Relaxed structures from a DFT study of H at the coincidence interface of Rh(111) with TiN(001)

They can include metastable forms and reference structures, such as a clean host or a free molecule. Learned potentials proposed many of the starting structures, and made any amorphous part.

A periodic cell (HN44Rh96Ti44), relaxed in r2SCAN with the first 38 atoms held:
185
Lattice="-2.6874 9.3093 0 -10.7495 0 0 0.4083 1.3822 21.9983" pbc="T T T"
N -6.881 10.196 18.382
Ti -6.222 1.343 18.542
N -8.317 1.757 18.542
N -1.761 2.547 18.546
Ti -3.831 2.932 18.534
N -5.904 3.469 18.491
Ti -7.936 3.831 18.547
N -10.029 4.297 18.529
N -3.457 5.067 18.523
Ti -5.543 5.539 18.524
N -7.606 6.022 18.494
N -11.761 6.814 18.474
N -5.158 7.612 18.507
Ti -7.256 8.15 18.543
N -9.307 8.539 18.509
Ti -4.852 9.744 18.547
Ti -10.439 2.173 18.62
Ti -1.404 4.754 18.635
Ti -9.648 6.369 18.592
Ti -3.11 7.27 18.577
Ti -11.348 8.917 18.623
N -2.752 9.334 18.558
Rh -2.211 2.111 20.636
Rh -3.568 4.478 20.612
Rh -7.611 6.613 20.608
Rh -4.902 6.829 20.635
Rh -8.946 8.991 20.632
Rh -7.676 2.021 20.659
Rh -6.253 4.283 20.658
Rh -3.489 9.085 20.696
Rh -4.891 2.052 20.825
Rh -9.053 4.38 20.77
Rh -6.227 9.084 20.819
Rh -2.175 6.724 20.885
Rh -10.283 2.064 21.022
Rh -0.878 4.394 21.004
Rh -10.323 6.718 20.964
Rh -11.631 9.037 21.001
Rh -6.693 4.533 0.897
Rh -8.051 6.857 0.939
Rh -8.053 2.216 0.957
Rh -5.349 2.228 0.958
Rh -2.691 2.234 1.018
Rh -9.369 4.553 1.042
Rh -4.021 4.583 0.955
Rh -5.344 6.902 0.972
Rh -9.407 9.186 0.952
Rh -6.693 9.219 0.986
Rh -1.307 4.546 1.149
Rh -10.702 6.895 1.117
Rh -2.662 6.872 1.1
Rh -12.043 9.219 1.142
Rh -4.022 9.202 1.05
Rh -10.702 2.225 1.151
Rh -5.37 3.775 3.129
Rh -6.708 6.092 3.142
Rh -6.698 1.449 3.172
Rh -4.037 1.447 3.167
Rh -1.341 1.446 3.225
Rh -8.024 3.776 3.186
Rh -2.698 3.776 3.21
Rh -9.359 6.104 3.236
Rh -4.042 6.102 3.189
Rh -8.05 8.424 3.173
Rh -5.381 8.428 3.181
Rh -2.667 8.428 3.241
Rh -9.353 1.456 3.274
Rh -10.7 3.779 3.271
Rh -12.058 6.104 3.262
Rh -10.701 8.436 3.268
Rh -10.729 0.677 5.395
Rh -5.384 0.67 5.394
Rh -2.69 0.665 5.357
Rh -6.72 2.993 5.414
Rh -4.046 2.998 5.356
Rh -1.327 2.998 5.374
Rh -10.713 5.331 5.446
Rh -8.051 5.323 5.439
Rh -5.391 5.324 5.354
Rh -2.674 5.323 5.364
Rh -4.021 7.645 5.36
Rh -12.059 7.665 5.432
Rh -6.733 7.652 5.371
Rh -8.031 0.675 5.474
Rh -9.368 3.004 5.46
Rh -9.38 7.652 5.475
Rh -2.683 2.222 7.498
Rh -1.345 4.538 7.535
Rh -4.031 4.562 7.491
Rh -5.382 6.889 7.498
Rh -2.686 6.864 7.527
Rh -6.717 9.211 7.535
Rh -4.032 9.193 7.513
Rh -10.748 2.233 7.558
Rh -5.374 2.23 7.567
Rh -6.715 4.54 7.598
Rh -12.128 9.235 7.603
Rh -8.021 2.235 7.736
Rh -9.365 4.556 7.715
Rh -10.736 6.823 7.654
Rh -8.05 6.864 7.68
Rh -9.32 9.228 7.734
H -10.726 8.418 8.463
Rh -1.346 1.439 9.738
Rh -3.995 1.457 9.697
Rh -5.319 3.777 9.729
Rh -2.688 3.766 9.711
Rh -4.052 6.091 9.69
Rh -5.374 8.42 9.683
Rh -9.484 1.452 9.806
Rh -10.827 3.751 9.755
Rh -6.666 6.075 9.776
Rh -1.428 6.064 9.769
Rh -2.759 8.407 9.775
Rh -7.968 8.385 10.016
Rh -6.663 1.434 10.09
Rh -8.081 3.766 10.091
Rh -9.466 6.117 10.11
Rh -10.879 8.481 10.188
Ti -1.732 2.637 12.011
Ti -3.434 5.087 11.963
Ti -5.11 7.578 12.015
Ti -4.126 0.84 12.073
Ti -8.368 1.761 12.126
Ti -5.866 3.418 12.103
Ti -10.073 4.265 12.105
Ti -7.598 5.964 12.123
Ti -11.806 6.829 12.117
Ti -2.748 9.448 12.077
N -6.265 1.327 12.196
N -7.969 3.854 12.211
N -9.671 6.368 12.213
N -7.247 8.081 12.175
Ti -9.313 8.525 12.201
N -11.383 8.921 12.223
N -10.422 2.184 12.319
N -3.804 3 12.31
N -1.38 4.706 12.34
N -5.507 5.523 12.3
N -3.079 7.225 12.309
N -4.781 9.778 12.29
N -6.866 10.196 14.248
Ti -6.265 1.33 14.299
N -8.34 1.74 14.281
Ti -10.422 2.169 14.338
N -1.738 2.583 14.314
Ti -3.796 3.001 14.289
N -5.891 3.429 14.272
Ti -7.976 3.857 14.318
N -10.052 4.28 14.294
Ti -1.382 4.714 14.316
N -3.446 5.116 14.319
Ti -5.514 5.539 14.297
N -7.603 5.969 14.27
Ti -9.687 6.375 14.308
N -11.76 6.816 14.286
Ti -3.093 7.244 14.302
N -5.158 7.657 14.271
Ti -7.225 8.08 14.295
N -9.315 8.508 14.276
Ti -11.406 8.926 14.319
N -2.717 9.356 14.292
Ti -4.779 9.77 14.293
N -6.266 1.326 16.418
Ti -8.344 1.737 16.416
Ti -1.738 2.581 16.446
N -3.816 3.003 16.438
Ti -5.897 3.448 16.39
N -7.973 3.86 16.436
Ti -10.049 4.275 16.442
Ti -3.442 5.106 16.449
N -5.525 5.544 16.438
Ti -7.61 6.001 16.395
N -9.681 6.4 16.438
Ti -11.76 6.816 16.438
Ti -5.157 7.636 16.407
N -7.238 8.089 16.419
Ti -9.318 8.527 16.382
Ti -2.721 9.355 16.438
N -4.792 9.766 16.442
Ti -6.866 10.187 16.362
N -10.415 2.16 16.484
N -1.373 4.69 16.482
N -3.084 7.229 16.462
N -11.395 8.938 16.453

A periodic cell (HN44Rh96Ti44), relaxed in r2SCAN with the first 38 atoms held:
185
Lattice="-2.6874 9.3093 0 -10.7495 0 0 0.4083 1.3822 21.9983" pbc="T T T"
N -6.881 10.196 18.382
Ti -6.222 1.343 18.542
N -8.317 1.757 18.542
N -1.761 2.547 18.546
Ti -3.831 2.932 18.534
N -5.904 3.469 18.491
Ti -7.936 3.831 18.547
N -10.029 4.297 18.529
N -3.457 5.067 18.523
Ti -5.543 5.539 18.524
N -7.606 6.022 18.494
N -11.761 6.814 18.474
N -5.158 7.612 18.507
Ti -7.256 8.15 18.543
N -9.307 8.539 18.509
Ti -4.852 9.744 18.547
Ti -10.439 2.173 18.62
Ti -1.404 4.754 18.635
Ti -9.648 6.369 18.592
Ti -3.11 7.27 18.577
Ti -11.348 8.917 18.623
N -2.752 9.334 18.558
Rh -2.211 2.111 20.636
Rh -3.568 4.478 20.612
Rh -7.611 6.613 20.608
Rh -4.902 6.829 20.635
Rh -8.946 8.991 20.632
Rh -7.676 2.021 20.659
Rh -6.253 4.283 20.658
Rh -3.489 9.085 20.696
Rh -4.891 2.052 20.825
Rh -9.053 4.38 20.77
Rh -6.227 9.084 20.819
Rh -2.175 6.724 20.885
Rh -10.283 2.064 21.022
Rh -0.878 4.394 21.004
Rh -10.323 6.718 20.964
Rh -11.631 9.037 21.001
Rh -6.695 4.527 0.897
Rh -8.053 6.851 0.937
Rh -8.055 2.21 0.957
Rh -5.351 2.222 0.958
Rh -2.691 2.227 1.02
Rh -9.372 4.548 1.045
Rh -4.022 4.577 0.956
Rh -5.347 6.897 0.972
Rh -9.409 9.18 0.952
Rh -6.695 9.213 0.986
Rh -10.705 6.89 1.12
Rh -2.663 6.866 1.1
Rh -12.046 9.214 1.145
Rh -4.022 9.196 1.052
Rh -10.704 2.22 1.155
Rh -1.308 4.54 1.151
Rh -5.373 3.765 3.13
Rh -6.711 6.083 3.141
Rh -6.702 1.44 3.174
Rh -4.039 1.437 3.167
Rh -1.342 1.436 3.23
Rh -8.028 3.767 3.188
Rh -2.701 3.765 3.212
Rh -9.363 6.096 3.24
Rh -4.044 6.092 3.189
Rh -8.054 8.414 3.174
Rh -5.383 8.418 3.182
Rh -2.669 8.418 3.244
Rh -9.355 1.447 3.279
Rh -10.703 3.772 3.276
Rh -12.06 6.095 3.266
Rh -10.704 8.428 3.272
Rh -10.729 0.662 5.404
Rh -5.391 0.656 5.392
Rh -2.696 0.651 5.36
Rh -6.726 2.979 5.413
Rh -4.051 2.981 5.358
Rh -1.329 2.985 5.378
Rh -8.056 5.311 5.44
Rh -5.395 5.31 5.353
Rh -2.676 5.307 5.366
Rh -6.739 7.64 5.369
Rh -4.025 7.633 5.36
Rh -12.062 7.654 5.434
Rh -8.033 0.661 5.485
Rh -9.374 2.993 5.465
Rh -10.718 5.325 5.459
Rh -9.387 7.646 5.487
Rh -2.691 2.204 7.5
Rh -4.038 4.54 7.489
Rh -1.344 4.52 7.539
Rh -2.708 6.839 7.518
Rh -5.389 6.873 7.494
Rh -6.74 9.195 7.534
Rh -4.039 9.181 7.514
Rh -10.752 2.21 7.563
Rh -5.389 2.2 7.565
Rh -6.723 4.522 7.594
Rh -12.093 9.216 7.616
Rh -8.027 2.214 7.737
Rh -9.375 4.547 7.717
Rh -10.715 6.861 7.675
Rh -8.057 6.856 7.68
Rh -9.378 9.184 7.781
H -12.019 7.605 8.802
Rh -4.003 1.437 9.695
Rh -1.351 1.418 9.744
Rh -2.698 3.742 9.71
Rh -5.326 3.755 9.725
Rh -4.068 6.065 9.688
Rh -5.386 8.399 9.672
Rh -9.486 1.432 9.806
Rh -10.83 3.726 9.757
Rh -1.431 6.018 9.817
Rh -6.671 6.055 9.773
Rh -2.777 8.393 9.811
Rh -7.978 8.365 10.013
Rh -6.668 1.41 10.08
Rh -8.083 3.744 10.091
Rh -9.455 6.092 10.104
Rh -10.828 8.472 10.079
Ti -1.728 2.64 12.015
Ti -3.428 5.092 11.967
Ti -5.102 7.588 12.003
Ti -4.123 0.842 12.073
Ti -8.365 1.76 12.123
Ti -5.865 3.423 12.099
Ti -10.071 4.269 12.106
Ti -7.595 5.973 12.119
Ti -11.798 6.846 12.114
Ti -2.74 9.455 12.093
N -6.264 1.332 12.192
N -7.965 3.857 12.209
N -9.67 6.374 12.208
N -7.24 8.084 12.173
Ti -9.321 8.532 12.185
N -11.373 8.92 12.191
N -10.418 2.189 12.32
N -3.8 3.006 12.306
N -1.376 4.705 12.339
N -5.503 5.528 12.298
N -3.075 7.234 12.306
N -4.78 9.785 12.29
N -6.865 10.2 14.246
Ti -6.262 1.332 14.296
N -8.337 1.742 14.278
Ti -10.421 2.176 14.339
N -1.736 2.587 14.314
Ti -3.794 3.005 14.287
N -5.889 3.432 14.271
Ti -7.973 3.858 14.314
N -10.049 4.285 14.293
Ti -1.38 4.721 14.314
N -3.443 5.121 14.316
Ti -5.512 5.545 14.293
N -7.602 5.972 14.267
Ti -9.683 6.379 14.305
N -11.757 6.822 14.282
Ti -3.09 7.248 14.3
N -5.156 7.661 14.271
Ti -7.226 8.084 14.29
N -9.314 8.511 14.269
Ti -11.4 8.929 14.321
N -2.713 9.36 14.291
Ti -4.778 9.773 14.293
N -6.265 1.328 16.416
Ti -8.343 1.738 16.413
Ti -1.738 2.583 16.445
N -3.815 3.005 16.437
Ti -5.895 3.45 16.388
N -7.972 3.862 16.434
Ti -10.047 4.277 16.441
Ti -3.441 5.108 16.448
N -5.524 5.546 16.437
Ti -7.609 6.004 16.393
N -9.68 6.402 16.436
Ti -11.757 6.82 16.436
Ti -5.156 7.638 16.407
N -7.236 8.09 16.417
Ti -9.317 8.528 16.379
Ti -2.719 9.357 16.434
N -4.792 9.768 16.441
Ti -6.865 10.189 16.361
N -10.414 2.162 16.483
N -1.372 4.692 16.481
N -3.083 7.231 16.46
N -11.394 8.94 16.453

A periodic cell (HN44Rh96Ti44), relaxed in r2SCAN with the first 38 atoms held:
185
Lattice="-2.6874 9.3093 0 -10.7495 0 0 0.4083 1.3822 21.9983" pbc="T T T"
N -6.881 10.196 18.382
Ti -6.222 1.343 18.542
N -8.317 1.757 18.542
N -1.761 2.547 18.546
Ti -3.831 2.932 18.534
N -5.904 3.469 18.491
Ti -7.936 3.831 18.547
N -10.029 4.297 18.529
N -3.457 5.067 18.523
Ti -5.543 5.539 18.524
N -7.606 6.022 18.494
N -11.761 6.814 18.474
N -5.158 7.612 18.507
Ti -7.256 8.15 18.543
N -9.307 8.539 18.509
Ti -4.852 9.744 18.547
Ti -10.439 2.173 18.62
Ti -1.404 4.754 18.635
Ti -9.648 6.369 18.592
Ti -3.11 7.27 18.577
Ti -11.348 8.917 18.623
N -2.752 9.334 18.558
Rh -2.211 2.111 20.636
Rh -3.568 4.478 20.612
Rh -7.611 6.613 20.608
Rh -4.902 6.829 20.635
Rh -8.946 8.991 20.632
Rh -7.676 2.021 20.659
Rh -6.253 4.283 20.658
Rh -3.489 9.085 20.696
Rh -4.891 2.052 20.825
Rh -9.053 4.38 20.77
Rh -6.227 9.084 20.819
Rh -2.175 6.724 20.885
Rh -10.283 2.064 21.022
Rh -0.878 4.394 21.004
Rh -10.323 6.718 20.964
Rh -11.631 9.037 21.001
Rh -6.687 4.53 0.896
Rh -8.046 6.854 0.938
Rh -8.048 2.211 0.954
Rh -5.342 2.225 0.957
Rh -2.683 2.228 1.023
Rh -9.367 4.552 1.041
Rh -4.015 4.579 0.958
Rh -5.339 6.9 0.972
Rh -9.401 9.182 0.953
Rh -6.687 9.215 0.986
Rh -10.698 6.893 1.119
Rh -2.656 6.869 1.101
Rh -12.039 9.216 1.143
Rh -4.015 9.198 1.054
Rh -10.698 2.222 1.155
Rh -1.303 4.543 1.15
Rh -5.361 3.769 3.13
Rh -6.699 6.087 3.143
Rh -6.691 1.441 3.171
Rh -4.028 1.44 3.169
Rh -1.331 1.438 3.232
Rh -8.017 3.77 3.172
Rh -2.689 3.769 3.214
Rh -9.354 6.101 3.239
Rh -4.031 6.098 3.19
Rh -8.042 8.418 3.175
Rh -5.372 8.423 3.184
Rh -2.658 8.421 3.245
Rh -9.343 1.447 3.277
Rh -10.696 3.778 3.273
Rh -12.051 6.101 3.266
Rh -10.693 8.43 3.272
Rh -10.714 0.666 5.407
Rh -5.376 0.658 5.399
Rh -2.68 0.655 5.363
Rh -9.383 2.988 5.443
Rh -6.687 2.974 5.391
Rh -4.033 2.987 5.362
Rh -1.316 2.993 5.382
Rh -8.037 5.342 5.423
Rh -5.367 5.322 5.353
Rh -2.66 5.316 5.37
Rh -6.722 7.648 5.376
Rh -4.009 7.639 5.364
Rh -12.048 7.66 5.445
Rh -8.019 0.655 5.482
Rh -10.712 5.342 5.457
Rh -9.373 7.649 5.498
H -8.083 3.725 6.644
Rh -2.671 2.211 7.503
Rh -4.016 4.55 7.495
Rh -1.326 4.536 7.542
Rh -5.369 6.882 7.501
Rh -2.667 6.854 7.531
Rh -6.718 9.201 7.542
Rh -4.012 9.181 7.519
Rh -10.744 2.212 7.572
Rh -5.358 2.2 7.573
Rh -6.677 4.544 7.623
Rh -12.077 9.201 7.626
Rh -10.724 6.894 7.709
Rh -8.042 6.875 7.695
Rh -8.006 2.188 7.771
Rh -9.387 4.58 7.752
Rh -9.367 9.186 7.782
Rh -3.979 1.439 9.701
Rh -1.334 1.419 9.746
Rh -2.676 3.75 9.714
Rh -5.302 3.756 9.738
Rh -4.035 6.076 9.691
Rh -5.355 8.405 9.684
Rh -9.473 1.42 9.808
Rh -10.82 3.729 9.77
Rh -6.648 6.063 9.79
Rh -1.41 6.051 9.77
Rh -2.722 8.391 9.772
Rh -10.831 8.449 10.042
Rh -7.955 8.366 10.024
Rh -6.658 1.41 10.085
Rh -8.07 3.749 10.115
Rh -9.454 6.101 10.104
Ti -1.735 2.633 12.016
Ti -3.435 5.084 11.968
Ti -5.111 7.579 12.011
Ti -4.131 0.841 12.08
Ti -8.372 1.752 12.126
Ti -5.872 3.423 12.108
Ti -10.078 4.267 12.112
Ti -7.602 5.971 12.125
Ti -11.805 6.846 12.095
Ti -2.746 9.445 12.084
N -6.27 1.329 12.195
N -7.972 3.855 12.217
N -9.678 6.373 12.209
N -7.249 8.084 12.171
Ti -9.334 8.53 12.17
N -11.382 8.917 12.183
N -10.424 2.185 12.323
N -3.807 3.001 12.311
N -1.383 4.706 12.339
N -5.511 5.523 12.298
N -3.083 7.229 12.306
N -4.786 9.779 12.286
N -6.869 10.197 14.247
Ti -6.268 1.327 14.296
N -8.342 1.738 14.28
Ti -10.426 2.171 14.338
N -1.74 2.584 14.314
Ti -3.798 3.002 14.29
N -5.894 3.429 14.273
Ti -7.978 3.856 14.315
N -10.055 4.282 14.294
Ti -1.384 4.721 14.312
N -3.448 5.118 14.316
Ti -5.517 5.544 14.297
N -7.607 5.971 14.268
Ti -9.69 6.38 14.305
N -11.762 6.82 14.28
Ti -3.092 7.244 14.298
N -5.16 7.658 14.27
Ti -7.234 8.083 14.289
N -9.32 8.51 14.264
Ti -11.405 8.923 14.319
N -2.717 9.356 14.289
Ti -4.78 9.767 14.291
N -6.267 1.326 16.416
Ti -8.345 1.735 16.414
Ti -1.74 2.581 16.446
N -3.817 3.004 16.437
Ti -5.897 3.449 16.389
N -7.974 3.861 16.434
Ti -10.05 4.277 16.441
Ti -3.442 5.107 16.448
N -5.526 5.545 16.437
Ti -7.612 6.003 16.393
N -9.683 6.401 16.436
Ti -11.76 6.819 16.436
Ti -5.158 7.637 16.407
N -7.239 8.089 16.417
Ti -9.32 8.527 16.38
Ti -2.721 9.354 16.434
N -4.794 9.767 16.44
Ti -6.867 10.187 16.361
N -10.416 2.16 16.484
N -1.374 4.691 16.481
N -3.085 7.23 16.46
N -11.396 8.939 16.453

A periodic cell (HN44Rh96Ti44), relaxed in r2SCAN with the first 38 atoms held:
185
Lattice="-2.6874 9.3093 0 -10.7495 0 0 0.4083 1.3822 21.9983" pbc="T T T"
N -6.881 10.196 18.382
Ti -6.222 1.343 18.542
N -8.317 1.757 18.542
N -1.761 2.547 18.546
Ti -3.831 2.932 18.534
N -5.904 3.469 18.491
Ti -7.936 3.831 18.547
N -10.029 4.297 18.529
N -3.457 5.067 18.523
Ti -5.543 5.539 18.524
N -7.606 6.022 18.494
N -11.761 6.814 18.474
N -5.158 7.612 18.507
Ti -7.256 8.15 18.543
N -9.307 8.539 18.509
Ti -4.852 9.744 18.547
Ti -10.439 2.173 18.62
Ti -1.404 4.754 18.635
Ti -9.648 6.369 18.592
Ti -3.11 7.27 18.577
Ti -11.348 8.917 18.623
N -2.752 9.334 18.558
Rh -2.211 2.111 20.636
Rh -3.568 4.478 20.612
Rh -7.611 6.613 20.608
Rh -4.902 6.829 20.635
Rh -8.946 8.991 20.632
Rh -7.676 2.021 20.659
Rh -6.253 4.283 20.658
Rh -3.489 9.085 20.696
Rh -4.891 2.052 20.825
Rh -9.053 4.38 20.77
Rh -6.227 9.084 20.819
Rh -2.175 6.724 20.885
Rh -10.283 2.064 21.022
Rh -0.878 4.394 21.004
Rh -10.323 6.718 20.964
Rh -11.631 9.037 21.001
Rh -6.685 4.532 0.897
Rh -8.043 6.855 0.94
Rh -8.046 2.216 0.958
Rh -5.34 2.228 0.957
Rh -2.68 2.231 1.02
Rh -9.362 4.552 1.038
Rh -4.013 4.582 0.957
Rh -5.336 6.902 0.972
Rh -9.399 9.184 0.951
Rh -6.685 9.217 0.986
Rh -1.299 4.546 1.149
Rh -10.694 6.894 1.116
Rh -2.654 6.87 1.1
Rh -12.036 9.219 1.14
Rh -4.013 9.2 1.054
Rh -10.697 2.226 1.152
Rh -5.358 3.772 3.13
Rh -6.695 6.09 3.143
Rh -6.686 1.447 3.167
Rh -4.024 1.444 3.165
Rh -1.327 1.442 3.228
Rh -8.013 3.775 3.185
Rh -2.685 3.772 3.211
Rh -9.348 6.101 3.235
Rh -4.029 6.099 3.191
Rh -8.037 8.42 3.173
Rh -5.369 8.424 3.184
Rh -2.654 8.424 3.242
Rh -9.34 1.455 3.272
Rh -10.688 3.779 3.271
Rh -12.045 6.102 3.263
Rh -10.69 8.432 3.264
Rh -10.71 0.673 5.397
Rh -5.366 0.667 5.387
Rh -2.675 0.66 5.36
Rh -6.704 2.989 5.416
Rh -4.03 2.993 5.357
Rh -1.309 2.996 5.377
Rh -8.034 5.319 5.437
Rh -5.375 5.321 5.356
Rh -2.656 5.318 5.365
Rh -6.719 7.65 5.379
Rh -4.005 7.64 5.361
Rh -12.04 7.663 5.439
Rh -8.022 0.675 5.463
Rh -9.354 3.006 5.458
Rh -10.696 5.335 5.454
Rh -9.366 7.643 5.476
Rh -2.663 2.217 7.495
Rh -1.319 4.541 7.535
Rh -4.01 4.557 7.49
Rh -5.361 6.884 7.501
Rh -2.659 6.859 7.523
Rh -4.005 9.188 7.507
Rh -10.725 2.223 7.555
Rh -5.355 2.216 7.57
Rh -6.697 4.534 7.599
Rh -12.073 9.208 7.619
Rh -9.365 9.201 7.639
Rh -6.706 9.203 7.552
Rh -8.01 2.235 7.726
Rh -9.355 4.565 7.711
Rh -10.717 6.888 7.701
Rh -8.033 6.859 7.693
H -9.334 9.073 9.402
Rh -3.956 1.449 9.7
Rh -1.317 1.43 9.73
Rh -5.288 3.766 9.728
Rh -2.664 3.753 9.707
Rh -4.021 6.078 9.688
Rh -5.321 8.41 9.681
Rh -2.725 8.404 9.749
Rh -9.458 1.438 9.788
Rh -10.803 3.741 9.753
Rh -6.628 6.047 9.78
Rh -1.4 6.054 9.759
Rh -6.645 1.466 10.099
Rh -8.064 3.759 10.091
Rh -9.448 6.104 10.107
Rh -7.872 8.334 10.092
Rh -10.887 8.429 10.084
Ti -1.736 2.629 12
Ti -3.438 5.079 11.965
Ti -5.105 7.574 12.028
Ti -4.133 0.849 12.093
Ti -8.377 1.755 12.127
Ti -5.875 3.422 12.11
Ti -10.078 4.266 12.104
Ti -7.604 5.964 12.126
Ti -11.809 6.835 12.113
Ti -2.748 9.447 12.077
N -6.272 1.325 12.207
N -7.974 3.856 12.212
N -9.679 6.368 12.208
N -7.25 8.084 12.179
Ti -9.339 8.534 12.212
N -11.385 8.92 12.192
N -10.428 2.184 12.323
N -3.808 2.997 12.312
N -1.385 4.704 12.337
N -5.512 5.522 12.296
N -3.084 7.226 12.307
N -4.787 9.779 12.289
Ti -6.27 1.333 14.301
N -8.345 1.739 14.281
Ti -10.428 2.172 14.338
N -1.741 2.583 14.316
Ti -3.797 3.003 14.292
N -5.895 3.429 14.273
Ti -7.982 3.856 14.318
N -10.056 4.281 14.293
Ti -1.385 4.715 14.312
N -3.449 5.116 14.317
Ti -5.518 5.54 14.299
N -7.608 5.969 14.269
Ti -9.691 6.375 14.306
N -11.763 6.817 14.283
Ti -3.094 7.241 14.302
N -5.161 7.657 14.27
Ti -7.23 8.079 14.292
N -9.322 8.508 14.272
Ti -11.414 8.926 14.324
N -2.719 9.355 14.289
Ti -4.779 9.767 14.293
N -6.87 10.197 14.251
N -6.268 1.326 16.419
Ti -8.347 1.737 16.416
Ti -1.74 2.581 16.448
N -3.817 3.003 16.439
Ti -5.899 3.449 16.39
N -7.975 3.861 16.436
Ti -10.051 4.276 16.442
Ti -3.443 5.106 16.449
N -5.526 5.544 16.438
Ti -7.613 6 16.395
N -9.683 6.4 16.437
Ti -11.762 6.816 16.436
Ti -5.158 7.635 16.405
N -7.24 8.089 16.416
Ti -9.321 8.527 16.378
Ti -2.722 9.354 16.436
N -4.794 9.767 16.442
Ti -6.867 10.188 16.362
N -10.417 2.16 16.485
N -1.375 4.69 16.481
N -3.086 7.229 16.461
N -11.397 8.939 16.454
